Relaxed structures from a DFT study of these cases:
- Ir (Fm-3m)
- pseudomorphic Ir on Au(100)

They can include metastable forms and reference structures, such as a clean host or a free molecule. Learned potentials proposed many of the starting structures, and made any amorphous part.

Whole layers (Au9Ir, net moment 1.4 μB), relaxed in r2SCAN+rVV10 with the first 2 atoms held:
10
Lattice="2.8996 0 0 0 2.8996 0 0 0 38.4" pbc="T T F"
Au 0 0 2
Au 1.45 1.45 4.05
Au 0 0 6.099
Au 1.45 1.45 8.153
Au 0 0 10.206
Au 1.45 1.45 12.261
Au 0 0 14.312
Au 1.45 1.45 16.366
Au 0 0 18.422
Ir 1.45 1.45 20.302

Whole layers (Au9Ir, net moment 1.1 μB), relaxed in PBEsol with the first 2 atoms held:
10
Lattice="2.8872 0 0 0 2.8872 0 0 0 38.236" pbc="T T F"
Au 0 0 1.991
Au 1.444 1.444 4.033
Au 0 0 6.071
Au 1.444 1.444 8.115
Au 0 0 10.159
Au 1.444 1.444 12.204
Au 0 0 14.249
Au 1.444 1.444 16.292
Au 0 0 18.334
Ir 1.444 1.444 20.203

Whole layers (Au9Ir, net moment 1.2 μB), relaxed in rev-vdW-DF2 with the first 2 atoms held:
10
Lattice="2.9225 0 0 0 2.9225 0 0 0 38.7026" pbc="T T F"
Au 0 0 2.016
Au 1.461 1.461 4.082
Au 0 0 6.146
Au 1.461 1.461 8.216
Au 0 0 10.285
Au 1.461 1.461 12.355
Au 0 0 14.424
Au 1.461 1.461 16.492
Au 0 0 18.558
Ir 1.461 1.461 20.447

Whole layers (Au9Ir, net moment 1.3 μB), relaxed in RPBE with the first 2 atoms held:
10
Lattice="2.9686 0 0 0 2.9686 0 0 0 39.3132" pbc="T T F"
Au 0 0 2.048
Au 1.484 1.484 4.147
Au 0 0 6.242
Au 1.484 1.484 8.345
Au 0 0 10.448
Au 1.484 1.484 12.551
Au 0 0 14.654
Au 1.484 1.484 16.756
Au 0 0 18.859
Ir 1.484 1.484 20.746

Whole layers (Au9Ir2), relaxed in PBEsol with the first 2 atoms held:
11
Lattice="2.8872 0 0 0 2.8872 0 0 0 38.236" pbc="T T F"
Au 0 0 1.991
Au 1.444 1.444 4.033
Au 0 0 6.072
Au 1.444 1.444 8.115
Au 0 0 10.158
Au 1.444 1.444 12.202
Au 0 0 14.244
Au 1.444 1.444 16.286
Au 0 0 18.333
Ir 1.444 1.444 20.32
Ir 0 0 21.911

Whole layers (Au9Ir2), relaxed in rev-vdW-DF2 with the first 2 atoms held:
11
Lattice="2.9225 0 0 0 2.9225 0 0 0 38.7026" pbc="T T F"
Au 0 0 2.016
Au 1.461 1.461 4.082
Au 0 0 6.147
Au 1.461 1.461 8.217
Au 0 0 10.287
Au 1.461 1.461 12.357
Au 0 0 14.426
Au 1.461 1.461 16.494
Au 0 0 18.568
Ir 1.461 1.461 20.572
Ir 0 0 22.16

Whole layers (Au9Ir2), relaxed in RPBE with the first 2 atoms held:
11
Lattice="2.9686 0 0 0 2.9686 0 0 0 39.3132" pbc="T T F"
Au 0 0 2.048
Au 1.484 1.484 4.147
Au 0 0 6.245
Au 1.484 1.484 8.348
Au 0 0 10.452
Au 1.484 1.484 12.555
Au 0 0 14.658
Au 1.484 1.484 16.76
Au 0 0 18.87
Ir 1.484 1.484 20.895
Ir 0 0 22.456

Whole layers (Au9Ir2, net moment 1 μB), relaxed in r2SCAN+rVV10 with the first 2 atoms held:
11
Lattice="2.8996 0 0 0 2.8996 0 0 0 38.4" pbc="T T F"
Au 0 0 2
Au 1.45 1.45 4.05
Au 0 0 6.1
Au 1.45 1.45 8.154
Au 0 0 10.208
Au 1.45 1.45 12.262
Au 0 0 14.314
Au 1.45 1.45 16.369
Au 0 0 18.413
Ir 1.45 1.45 20.372
Ir 0 1.45 22.37

Whole layers (Au9Ir2, net moment 0.3 μB), relaxed in r2SCAN+rVV10 with the first 2 atoms held:
11
Lattice="2.8996 0 0 0 2.8996 0 0 0 38.4" pbc="T T F"
Au 0 0 2
Au 1.45 1.45 4.05
Au 0 0 6.101
Au 1.45 1.45 8.155
Au 0 0 10.209
Au 1.45 1.45 12.262
Au 0 0 14.315
Au 1.45 1.45 16.367
Au 0 0 18.429
Ir 1.45 0 20.731
Ir 0 1.45 22.279

Whole layers (Au9Ir2, net moment 1.3 μB), relaxed in r2SCAN+rVV10 with the first 2 atoms held:
11
Lattice="2.8996 0 0 0 2.8996 0 0 0 38.4" pbc="T T F"
Au 0 0 2
Au 1.45 1.45 4.05
Au 0 0 6.099
Au 1.45 1.45 8.154
Au 0 0 10.206
Au 1.45 1.45 12.261
Au 0 0 14.313
Au 1.45 1.45 16.362
Au 0 0 18.431
Ir 1.45 0 20.752
Ir 0 0 22.745

Whole layers (Au9Ir2, net moment 0.3 μB), relaxed in r2SCAN+rVV10 with the first 2 atoms held:
11
Lattice="2.8996 0 0 0 2.8996 0 0 0 38.4" pbc="T T F"
Au 0 0 2
Au 1.45 1.45 4.05
Au 0 2.897 6.101
Au 1.45 1.446 8.156
Au 0.001 2.893 10.21
Au 1.451 1.442 12.265
Au 0.001 2.891 14.318
Au 1.451 1.441 16.37
Au 0.001 2.894 18.427
Ir 1.451 1.444 20.426
Ir 0.001 2.893 22.003

Whole layers (Au9Ir3), relaxed in PBEsol with the first 2 atoms held:
12
Lattice="2.8872 0 0 0 2.8872 0 0 0 38.236" pbc="T T F"
Au 0 0 1.991
Au 1.444 1.444 4.033
Au 2.886 2.886 6.072
Au 1.442 1.442 8.117
Au 2.884 2.884 10.161
Au 1.44 1.44 12.206
Au 2.882 2.882 14.248
Au 1.438 1.438 16.288
Au 2.881 2.881 18.322
Ir 1.437 1.437 20.285
Ir 2.88 2.88 22.032
Ir 1.437 1.437 23.718

Whole layers (Au9Ir3), relaxed in rev-vdW-DF2 with the first 2 atoms held:
12
Lattice="2.9225 0 0 0 2.9225 0 0 0 38.7026" pbc="T T F"
Au 0 0 2.016
Au 1.461 1.461 4.082
Au 0 0 6.146
Au 1.461 1.461 8.216
Au 2.922 2.922 10.285
Au 1.461 1.461 12.355
Au 2.922 2.922 14.423
Au 1.461 1.461 16.488
Au 2.922 2.922 18.547
Ir 1.461 1.461 20.527
Ir 2.922 2.922 22.275
Ir 1.461 1.461 23.964

Whole layers (Au9Ir3), relaxed in RPBE with the first 2 atoms held:
12
Lattice="2.9686 0 0 0 2.9686 0 0 0 39.3132" pbc="T T F"
Au 0 0 2.048
Au 1.484 1.484 4.147
Au 0 0 6.244
Au 1.484 1.484 8.347
Au 0 0 10.451
Au 1.484 1.484 12.555
Au 0 0 14.657
Au 1.484 1.484 16.756
Au 2.968 2.968 18.85
Ir 1.484 1.484 20.848
Ir 0 0 22.588
Ir 1.484 1.484 24.264

Whole layers (Au9Ir3), relaxed in r2SCAN+rVV10 with the first 2 atoms held:
12
Lattice="2.8996 0 0 0 2.8996 0 0 0 38.4" pbc="T T F"
Au 0 0 2
Au 1.45 1.45 4.05
Au 0 0 6.098
Au 1.45 1.45 8.152
Au 0 0 10.204
Au 1.45 1.45 12.257
Au 0 0 14.309
Au 1.45 1.45 16.356
Au 0 0 18.396
Ir 1.45 1.45 20.366
Ir 0 0 22.105
Ir 1.45 1.45 23.784

Whole layers (Au9Ir3), relaxed in r2SCAN+rVV10 with the first 2 atoms held:
12
Lattice="2.8996 0 0 0 2.8996 0 0 0 38.4" pbc="T T F"
Au 0 0 2
Au 1.45 1.45 4.05
Au 0 0 6.101
Au 1.45 1.45 8.155
Au 0 0 10.21
Au 1.45 1.45 12.263
Au 0 0 14.318
Au 1.45 1.45 16.365
Au 0 0 18.417
Ir 1.45 1.45 20.401
Ir 0 0 22.052
Ir 1.45 0 24.085

Whole layers (Au9Ir3, net moment 0.7 μB), relaxed in r2SCAN+rVV10 with the first 2 atoms held:
12
Lattice="2.8996 0 0 0 2.8996 0 0 0 38.4" pbc="T T F"
Au 0 0 2
Au 1.45 1.45 4.05
Au 0 0 6.1
Au 1.45 1.45 8.155
Au 0.001 0 10.209
Au 1.451 1.45 12.263
Au 0.001 0 14.315
Au 1.451 1.45 16.367
Au 0.002 0 18.406
Ir 1.452 1.45 20.346
Ir 0.002 1.45 22.432
Ir 1.452 0 24.009

Whole layers (Au9Ir3), relaxed in r2SCAN+rVV10 with the first 2 atoms held:
12
Lattice="2.8996 0 0 0 2.8996 0 0 0 38.4" pbc="T T F"
Au 0 0 2
Au 1.45 1.45 4.05
Au 0 0 6.101
Au 1.451 1.45 8.156
Au 0.001 0 10.21
Au 1.452 1.45 12.264
Au 0.003 0 14.317
Au 1.453 1.45 16.372
Au 0.004 0 18.413
Ir 1.454 1.45 20.363
Ir 0.004 1.45 22.449
Ir 1.454 1.45 24.493

Whole layers (Au9Ir3), relaxed in r2SCAN+rVV10 with the first 2 atoms held:
12
Lattice="2.8996 0 0 0 2.8996 0 0 0 38.4" pbc="T T F"
Au 0 0 2
Au 1.45 1.45 4.05
Au 0 0 6.1
Au 1.45 1.45 8.155
Au 0 0 10.209
Au 1.45 1.45 12.265
Au 0 0 14.318
Au 1.45 1.45 16.368
Au 0 0 18.419
Ir 1.45 0 20.718
Ir 0 1.45 22.422
Ir 1.45 0 24.101

Whole layers (Au9Ir3), relaxed in r2SCAN+rVV10 with the first 2 atoms held:
12
Lattice="2.8996 0 0 0 2.8996 0 0 0 38.4" pbc="T T F"
Au 0 0 2
Au 1.45 1.45 4.05
Au 0 0 6.099
Au 1.45 1.45 8.153
Au 0 0 10.206
Au 1.45 1.45 12.26
Au 2.899 0 14.312
Au 1.45 1.45 16.361
Au 2.899 0 18.417
Ir 1.449 0 20.703
Ir 2.899 1.45 22.329
Ir 1.449 1.45 24.36

Whole layers (Au9Ir3, net moment 0.8 μB), relaxed in r2SCAN+rVV10 with the first 2 atoms held:
12
Lattice="2.8996 0 0 0 2.8996 0 0 0 38.4" pbc="T T F"
Au 0 0 2
Au 1.45 1.45 4.05
Au 0 0 6.101
Au 1.45 1.45 8.156
Au 0.001 0 10.21
Au 1.451 1.45 12.265
Au 0.001 0 14.318
Au 1.451 1.45 16.367
Au 0.002 0 18.424
Ir 1.452 0 20.754
Ir 0.002 0 22.839
Ir 1.452 1.45 24.412

Whole layers (Au9Ir3), relaxed in r2SCAN+rVV10 with the first 2 atoms held:
12
Lattice="2.8996 0 0 0 2.8996 0 0 0 38.4" pbc="T T F"
Au 0 0 2
Au 1.45 1.45 4.05
Au 2.899 0 6.1
Au 1.449 1.45 8.155
Au 2.899 0 10.208
Au 1.449 1.45 12.263
Au 2.898 0 14.315
Au 1.448 1.45 16.366
Au 2.898 0 18.418
Ir 1.448 0 20.758
Ir 2.897 0 22.835
Ir 1.447 0 24.876

Whole layers (Au9Ir, net moment 0.9 μB), relaxed in r2SCAN+rVV10 with the first 2 atoms held:
10
Lattice="2.8996 0 0 0 2.8996 0 0 0 38.4" pbc="T T F"
Au 0 0 2
Au 1.45 1.45 4.05
Au 0 0 6.098
Au 1.45 1.45 8.152
Au 0 0 10.202
Au 1.45 1.45 12.255
Au 0 0 14.307
Au 1.45 1.45 16.347
Ir 0 0 18.253
Au 1.45 1.45 20.115

Whole layers (Au9Ir), relaxed in PBEsol with the first 2 atoms held:
10
Lattice="2.8872 0 0 0 2.8872 0 0 0 38.236" pbc="T T F"
Au 0 0 1.991
Au 1.444 1.444 4.033
Au 0 0 6.07
Au 1.444 1.444 8.114
Au 0 0 10.154
Au 1.444 1.444 12.199
Au 0 0 14.241
Au 1.444 1.444 16.275
Ir 0 0 18.168
Au 1.444 1.444 20.018

Whole layers (Au9Ir), relaxed in rev-vdW-DF2 with the first 2 atoms held:
10
Lattice="2.9225 0 0 0 2.9225 0 0 0 38.7026" pbc="T T F"
Au 0 0 2.016
Au 1.461 1.461 4.082
Au 0 0 6.145
Au 1.461 1.461 8.215
Au 0 0 10.282
Au 1.461 1.461 12.354
Au 0 0 14.421
Au 1.461 1.461 16.476
Ir 0 0 18.379
Au 1.461 1.461 20.247

Whole layers (Au9Ir, net moment 0.7 μB), relaxed in RPBE with the first 2 atoms held:
10
Lattice="2.9686 0 0 0 2.9686 0 0 0 39.3132" pbc="T T F"
Au 0 0 2.048
Au 1.484 1.484 4.147
Au 0 0 6.241
Au 1.484 1.484 8.345
Au 0 0 10.444
Au 1.484 1.484 12.547
Au 0 0 14.647
Au 1.484 1.484 16.733
Ir 0 0 18.647
Au 1.484 1.484 20.516
